Relaxed crystal structures

Cu2NiIn (P4mm), relaxed in r2SCAN:
{"group": "P4mm", "cell": {"a": 3.051, "c": 5.773}, "sites": [["Cu", "1a", 0, 0, 0], ["Cu", "1b", 0.5, 0.5, 0.2149], ["Ni", "1a", 0, 0, 0.4387], ["In", "1b", 0.5, 0.5, 0.7039]]}

Cu2NiIn (R3m), relaxed in r2SCAN:
{"group": "R3m", "cell": {"a": 12.571, "c": 15.417}, "sites": [["In", "3a", 0, 0, 0.12], ["Cu", "9b", -0.0709, 0.0709, -0.064], ["Cu", "3a", 0, 0, -0.1902], ["Cu", "9b", 0.1079, -0.1079, 0.0282], ["Cu", "9b", -0.1174, 0.1174, 0.078], ["Cu", "9b", 0.1127, -0.1127, -0.1397], ["Ni", "9b", 0.104, -0.104, 0.1997], ["Ni", "9b", -0.1134, 0.1134, -0.2142], ["Ni", "18c", 0.3151, 0.026, -0.0445], ["Cu", "3a", 0, 0, 0.5724], ["Cu", "9b", -0.0661, 0.0661, 0.4382], ["Ni", "3a", 0, 0, 0.3027], ["Cu", "9b", 0.1122, -0.1122, 0.5285], ["Cu", "9b", -0.1189, 0.1189, 0.5925], ["Cu", "9b", 0.1203, -0.1203, 0.3566], ["In", "9b", 0.0931, -0.0931, 0.6931], ["In", "9b", -0.1152, 0.1152, 0.2737], ["In", "18c", 0.3239, 0.019, 0.4574]]}

Cu2NiIn (R3m), no spin, relaxed in r2SCAN:
{"group": "R3m", "cell": {"a": 12.659, "c": 15.283}, "sites": [["In", "3a", 0, 0, 0.12], ["Cu", "9b", -0.065, 0.065, -0.037], ["Cu", "3a", 0, 0, -0.1712], ["Ni", "9b", 0.1114, -0.1114, 0.0469], ["Ni", "9b", -0.1184, 0.1184, 0.1046], ["Ni", "9b", 0.1118, -0.1118, -0.122], ["Cu", "9b", 0.0998, -0.0998, 0.2147], ["Cu", "9b", -0.1142, 0.1142, -0.1811], ["Cu", "18c", 0.3073, 0.0362, -0.0304], ["Cu", "3a", 0, 0, 0.5904], ["Cu", "9b", -0.066, 0.066, 0.4534], ["Ni", "3a", 0, 0, 0.3145], ["Ni", "9b", 0.1096, -0.1096, 0.544], ["Cu", "9b", -0.1188, 0.1188, 0.6051], ["Cu", "9b", 0.1184, -0.1184, 0.3735], ["In", "9b", 0.0925, -0.0925, 0.7116], ["In", "9b", -0.1181, 0.1181, 0.2902], ["In", "18c", 0.3231, 0.0198, 0.4727]]}

Cu2NiIn (P3m1), relaxed in r2SCAN:
{"group": "P3m1", "cell": {"a": 5.151, "c": 44.569}, "sites": [["In", "1a", 0, 0, 0.996], ["Ni", "3d", 0.4999, 0.5001, 0.002], ["Cu", "1b", "1/3", "2/3", 0.0472], ["Cu", "3d", 0.8309, 0.1691, 0.0478], ["Cu", "1c", "2/3", "1/3", 0.0937], ["Cu", "3d", 0.1668, 0.8332, 0.0932], ["Cu", "1a", 0, 0, 0.139], ["Cu", "3d", 0.4997, 0.5003, 0.139], ["Cu", "1b", "1/3", "2/3", 0.1848], ["Cu", "3d", 0.8333, 0.1667, 0.1847], ["Cu", "1c", "2/3", "1/3", 0.2305], ["Cu", "3d", 0.1667, 0.8333, 0.2304], ["Cu", "1a", 0, 0, 0.2762], ["Cu", "3d", 0.4999, 0.5001, 0.2762], ["Cu", "1b", "1/3", "2/3", 0.322], ["Cu", "3d", 0.8334, 0.1666, 0.3219], ["Cu", "1c", "2/3", "1/3", 0.3675], ["Cu", "3d", 0.1664, 0.8336, 0.3677], ["Cu", "1a", 0, 0, 0.4134], ["Cu", "3d", 0.5002, 0.4998, 0.4132], ["In", "1b", "1/3", "2/3", 0.4637], ["In", "1c", "2/3", "1/3", 0.4638], ["In", "1a", 0, 0, 0.512], ["Ni", "3d", 0.5, 0.5, 0.5126], ["In", "1b", "1/3", "2/3", 0.5615], ["In", "1c", "2/3", "1/3", 0.5614], ["In", "1a", 0, 0, 0.6104], ["Ni", "3d", 0.5, 0.5, 0.6104], ["In", "1b", "1/3", "2/3", 0.6593], ["In", "1c", "2/3", "1/3", 0.6593], ["In", "1a", 0, 0, 0.7082], ["Ni", "3d", 0.4999, 0.5001, 0.7082], ["In", "1b", "1/3", "2/3", 0.7572], ["In", "1c", "2/3", "1/3", 0.7571], ["In", "1a", 0, 0, 0.806], ["Ni", "3d", 0.5001, 0.4999, 0.8061], ["In", "1b", "1/3", "2/3", 0.8549], ["In", "1c", "2/3", "1/3", 0.855], ["In", "1a", 0, 0, 0.9035], ["Ni", "3d", 0.5, 0.5, 0.904], ["In", "1b", "1/3", "2/3", 0.9529], ["In", "1c", "2/3", "1/3", 0.953]]}

Cu2NiIn (C2/m), relaxed in r2SCAN:
{"group": "C2/m", "cell": {"a": 8.905, "b": 5.173, "c": 46.677, "beta": 91.97}, "sites": [["In", "2a", 0, 0, 0], ["Ni", "2b", 0, 0.5, 0], ["Ni", "4e", 0.25, 0.25, 0], ["In", "4i", 0.3412, 0, 0.0467], ["In", "4i", 0.6757, 0, 0.0467], ["In", "4i", 0.0168, 0, 0.0935], ["Ni", "4i", 0.5169, 0, 0.0934], ["Ni", "8j", 0.2668, 0.25, 0.0935], ["In", "4i", 0.3585, 0, 0.1401], ["In", "4i", 0.692, 0, 0.1402], ["In", "4i", 0.0336, 0, 0.1866], ["Ni", "4i", 0.5336, 0, 0.1873], ["Ni", "8j", 0.2837, 0.25, 0.1868], ["In", "4i", 0.372, 0, 0.2336], ["In", "4i", 0.7116, 0, 0.2336], ["In", "4i", 0.0486, 0, 0.2755], ["Cu", "4i", 0.5502, 0, 0.2822], ["Ni", "8j", 0.2995, 0.2498, 0.2811], ["Cu", "4i", 0.8858, 0, 0.3253], ["Cu", "4i", 0.3871, 0, 0.325], ["Cu", "8j", 0.1401, 0.2519, 0.3257], ["Cu", "4i", 0.7285, 0, 0.3694], ["Cu", "4i", 0.2284, 0, 0.3691], ["Cu", "8j", 0.4782, 0.2501, 0.3688], ["Cu", "4i", 0.5686, 0, 0.4127], ["Cu", "4i", 0.0687, 0, 0.4127], ["Cu", "8j", 0.319, 0.2497, 0.4127], ["Cu", "4i", 0.4094, 0, 0.4564], ["Cu", "4i", 0.9094, 0, 0.4563], ["Cu", "8j", 0.1595, 0.25, 0.4563], ["Cu", "4i", 0.25, 0, 0.5], ["Cu", "4h", 0, 0.25, 0.5]]}

Cu2NiIn (Fm-3m), relaxed in r2SCAN:
{"group": "Fm-3m", "cell": {"a": 5.98}, "sites": [["In", "4a", 0, 0, 0], ["Ni", "4b", 0.5, 0.5, 0.5], ["Cu", "8c", 0.25, 0.25, 0.25]]}

Cu3In (P63/mmc), no spin, relaxed in r2SCAN:
{"group": "P6_3/mmc", "cell": {"a": 5.448, "c": 4.306}, "sites": [["Cu", "6h", 0.8438, 0.6876, 0.25], ["In", "2c", "1/3", "2/3", 0.25]]}

Cu3In (C2/m), no spin, relaxed in r2SCAN:
{"group": "C2/m", "cell": {"a": 9.025, "b": 5.208, "c": 47.712, "beta": 91.74}, "sites": [["In", "2a", 0, 0, 0], ["Cu", "2b", 0, 0.5, 0], ["Cu", "4e", 0.25, 0.25, 0], ["In", "4i", 0.3412, 0, 0.0478], ["In", "4i", 0.6744, 0, 0.0478], ["In", "4i", 0.0157, 0, 0.0956], ["Cu", "4i", 0.5156, 0, 0.0956], ["Cu", "8j", 0.2657, 0.2499, 0.0956], ["In", "4i", 0.3569, 0, 0.1434], ["In", "4i", 0.6901, 0, 0.1434], ["In", "4i", 0.0313, 0, 0.191], ["Cu", "4i", 0.5313, 0, 0.1911], ["Cu", "8j", 0.2814, 0.2499, 0.1911], ["In", "4i", 0.3728, 0, 0.239], ["In", "4i", 0.7061, 0, 0.2389], ["In", "4i", 0.0471, 0, 0.282], ["Cu", "4i", 0.5479, 0, 0.2871], ["Cu", "8j", 0.2976, 0.2506, 0.2871], ["Cu", "4i", 0.8865, 0, 0.3307], ["Cu", "4i", 0.3883, 0, 0.3301], ["Cu", "8j", 0.1394, 0.2533, 0.3307], ["Cu", "4i", 0.7289, 0, 0.3733], ["Cu", "4i", 0.2287, 0, 0.3727], ["Cu", "8j", 0.4787, 0.2501, 0.3727], ["Cu", "4i", 0.5687, 0, 0.4152], ["Cu", "4i", 0.0692, 0, 0.4152], ["Cu", "8j", 0.3194, 0.2493, 0.4152], ["Cu", "4i", 0.4097, 0, 0.4577], ["Cu", "4i", 0.9095, 0, 0.4576], ["Cu", "8j", 0.1597, 0.2503, 0.4576], ["Cu", "4i", 0.2499, 0, 0.5], ["Cu", "4h", 0, 0.2498, 0.5]]}

Cu2NiIn (Pnma), relaxed in r2SCAN:
{"group": "Pnma", "cell": {"a": 5.148, "b": 4.214, "c": 20.432}, "sites": [["Cu", "4c", 0.121, 0.25, 0.0847], ["Cu", "4c", 0.1391, 0.25, 0.4155], ["Cu", "4c", 0.373, 0.25, 0.9801], ["Cu", "4c", 0.3794, 0.25, 0.5212], ["Ni", "4c", 0.1204, 0.25, 0.8696], ["Ni", "4c", 0.3649, 0.25, 0.751], ["In", "4c", 0.1206, 0.25, 0.6405], ["In", "4c", 0.3857, 0.25, 0.2938]]}

Cu2NiIn (C2/m), no spin, relaxed in r2SCAN:
{"group": "C2/m", "cell": {"a": 82.724, "b": 4.238, "c": 5.157, "beta": 91.83}, "sites": [["Ni", "2a", 0, 0, 0], ["Ni", "2c", 0, 0, 0.5], ["In", "4i", 0.5095, 0, 0.2549], ["Ni", "4i", 0.0277, 0, 0.2638], ["In", "4i", 0.0276, 0, 0.7638], ["In", "4i", 0.546, 0, 0.2729], ["Ni", "4i", 0.0553, 0, 0.0268], ["Ni", "4i", 0.0553, 0, 0.5284], ["In", "4i", 0.5649, 0, 0.7826], ["Ni", "4i", 0.0832, 0, 0.7915], ["In", "4i", 0.0828, 0, 0.2912], ["In", "4i", 0.6016, 0, 0.8006], ["Ni", "4i", 0.1104, 0, 0.0605], ["Ni", "4i", 0.1104, 0, 0.5494], ["In", "4i", 0.6215, 0, 0.3112], ["Ni", "4i", 0.1402, 0, 0.32], ["In", "4i", 0.1376, 0, 0.8185], ["Cu", "4i", 0.651, 0, 0.0843], ["Cu", "4i", 0.6511, 0, 0.5676], ["Cu", "4i", 0.1675, 0, 0.0868], ["Cu", "4i", 0.1675, 0, 0.5795], ["Cu", "4i", 0.6768, 0, 0.338], ["Cu", "4i", 0.6765, 0, 0.8389], ["Cu", "4i", 0.1939, 0, 0.3465], ["Cu", "4i", 0.1938, 0, 0.8465], ["Cu", "4i", 0.7024, 0, 0.1013], ["Cu", "4i", 0.7023, 0, 0.6013], ["Cu", "4i", 0.2199, 0, 0.1095], ["Cu", "4i", 0.2199, 0, 0.6098], ["Cu", "4i", 0.7282, 0, 0.3646], ["Cu", "4i", 0.7281, 0, 0.8639], ["Cu", "4i", 0.2459, 0, 0.3722], ["Cu", "4i", 0.2459, 0, 0.8732]]}
